Relaxed crystal structures

CdGaSbS (R3m), relaxed in r2SCAN:
{"group": "R3m", "cell": {"a": 4.259, "c": 20.744}, "sites": [["Cd", "3a", 0, 0, 0], ["Ga", "3a", 0, 0, 0.4891], ["Sb", "3a", 0, 0, 0.8655], ["S", "3a", 0, 0, 0.3764]]}

CdGaSbS (Pmn21), relaxed in r2SCAN:
{"group": "Pmn2_1", "cell": {"a": 4.258, "b": 7.262, "c": 6.997}, "sites": [["Ga", "2a", 0, 0.0985, 0], ["Sb", "2a", 0, 0.074, 0.3755], ["Cd", "2a", 0, 0.42, 0.5467], ["S", "2a", 0, 0.411, 0.9185]]}

MgCdZn2S4 (I-4), relaxed in r2SCAN:
{"group": "I-4", "cell": {"a": 5.602, "c": 11.045}, "sites": [["Zn", "2a", 0, 0, 0], ["Cd", "2b", 0, 0, 0.5], ["Zn", "2c", 0, 0.5, 0.25], ["Mg", "2d", 0, 0.5, 0.75], ["S", "8g", 0.227, 0.2427, 0.1283]]}
